Relaxed surfaces of CdSiSb2 (I-42d)

Miller indices refer to the conventional cell with roughly a = 6.4 Å, c = 12.0 Å. A slab's termination, or an adsorbate's site, needn't be the most stable one. Unless it was free, the lattice is the bulk crystal's, which may come from another functional.

A (114) slab (10 Cd, 20 Sb and 10 Si atoms), relaxed in r2SCAN with the first 16 atoms held:
40
Lattice="8.9763 0 0 4.4881 10.8092 0 0 0 25.7786" pbc="T T F"
Sb 9.108 9.522 10.941
Si 4.488 6.71 11.014
Cd 8.976 6.71 11.014
Sb 4.357 9.303 11.087
Sb 2.112 2.253 12.191
Sb 6.864 2.035 12.338
Cd 6.732 10.251 12.264
Si 11.22 10.251 12.264
Sb 4.62 5.794 13.441
Cd 4.488 2.983 13.514
Si 8.976 2.983 13.514
Sb 8.845 5.576 13.588
Sb 11.089 9.335 14.691
Si 6.732 6.524 14.765
Cd 11.22 6.524 14.765
Sb 6.864 9.117 14.838
Sb 10.37 9.665 6.685
Sb 7.382 9.592 6.868
Cd 12.126 7.835 7.905
Sb 9.332 2.572 8.043
Si 5.857 7.893 8.015
Sb 4.383 2.404 8.346
Cd 5.04 10.698 8.691
Si 9.135 10.697 8.659
Cd 6.966 2.822 9.582
Sb 6.576 6.06 9.621
Si 2.277 3.119 9.72
Sb 11.357 5.77 9.784
Sb 9.112 2.056 15.963
Si 9.014 10.053 16.035
Sb 4.155 1.819 16.063
Cd 4.494 10.047 16.06
Cd 6.581 2.917 16.741
Sb 6.344 5.709 17.23
Sb 11.011 5.105 17.325
Si 2.128 2.494 17.62
Si 3.949 6.654 17.697
Cd 8.843 6.848 17.974
Sb 12.541 8.994 18.543
Sb 9.673 9.413 18.504
